Relaxed crystal structures

Na3FeF6 (P21/c), relaxed in r2SCAN+U:
{"group": "P2_1/n", "cell": {"a": 5.453, "b": 5.727, "c": 7.9, "beta": 90.69}, "sites": [["Fe", "2a", 0, 0, 0], ["Na", "2d", 0, 0, 0.5], ["Na", "4e", 0.52, 0.9379, 0.2438], ["F", "4e", 0.1229, 0.059, 0.2283], ["F", "4e", 0.7107, 0.1787, 0.0542], ["F", "4e", 0.1691, 0.2807, 0.9252]]}

FeIrF6 (R-3), relaxed in r2SCAN+U:
{"group": "R-3", "cell": {"a": 4.985, "c": 13.727}, "sites": [["Fe", "3a", 0, 0, 0], ["Ir", "3b", 0, 0, 0.5], ["F", "18f", 0.0042, 0.3584, 0.7485]]}

PbFeF7 (P21), relaxed in r2SCAN+U:
{"group": "P2_1", "cell": {"a": 5.594, "b": 5.457, "c": 7.812, "beta": 100.6}, "sites": [["Pb", "2a", 0.1733, 0.25, 0.1948], ["Fe", "2a", 0.2999, 0.2456, 0.7278], ["F", "2a", 0.3742, 0.2535, 0.98], ["F", "2a", 0.2434, 0.2495, 0.4802], ["F", "2a", 0.5129, 0.5253, 0.7286], ["F", "2a", 0.0051, 0.4293, 0.7147], ["F", "2a", 0.1289, 0.9346, 0.7338], ["F", "2a", 0.5882, 0.0426, 0.7235], ["F", "2a", -0.0743, 0.1248, 0.9835]]}

PbFeF7 (Cmcm), relaxed in r2SCAN+U:
{"group": "Cmcm", "cell": {"a": 5.925, "b": 8.72, "c": 9.861}, "sites": [["Pb", "4c", 0, 0.3691, 0.25], ["Fe", "4a", 0, 0, 0], ["F", "4c", 0, 0.5991, 0.25], ["F", "8f", 0, 0.1702, 0.1239], ["F", "16h", 0.2285, 0.1005, 0.6066]]}

PbFeF7 (C2/c), relaxed in r2SCAN+U:
{"group": "C2/c", "cell": {"a": 5.841, "b": 8.712, "c": 9.567, "beta": 89.85}, "sites": [["Fe", "4a", 0, 0, 0], ["Pb", "4e", 0, 0.3727, 0.25], ["F", "4e", 0, 0.6027, 0.25], ["F", "8f", 0.9539, 0.1765, 0.3801], ["F", "8f", 0.6755, 0.4038, 0.3543], ["F", "8f", 0.2228, 0.4075, 0.4289]]}

PbFeF7 (C2/m), relaxed in r2SCAN+U:
{"group": "C2/m", "cell": {"a": 7.862, "b": 7.933, "c": 7.873, "beta": 100.88}, "sites": [["Pb", "4i", 0.1801, 0, 0.1886], ["Fe", "4i", 0.7088, 0, 0.2807], ["F", "4g", 0, 0.1554, 0], ["F", "4i", 0.96, 0, 0.3065], ["F", "4i", 0.3009, 0, 0.9675], ["F", "4i", 0.2633, 0, 0.4777], ["F", "4i", 0.4644, 0, 0.263], ["F", "8j", 0.2245, 0.2552, 0.2669]]}
